Relaxed crystal structures

Cu2CdSn3S8 (P4332), relaxed in r2SCAN+rVV10:
{"group": "P4_332", "cell": {"a": 10.475}, "sites": [["Cu", "8c", -0.0042, -0.0042, -0.0042], ["Cd", "4b", 0.625, 0.625, 0.625], ["Sn", "12d", 0.125, 0.3712, 0.8788], ["S", "8c", 0.3801, 0.3801, 0.3801], ["S", "24e", 0.1211, 0.1297, 0.3795]]}
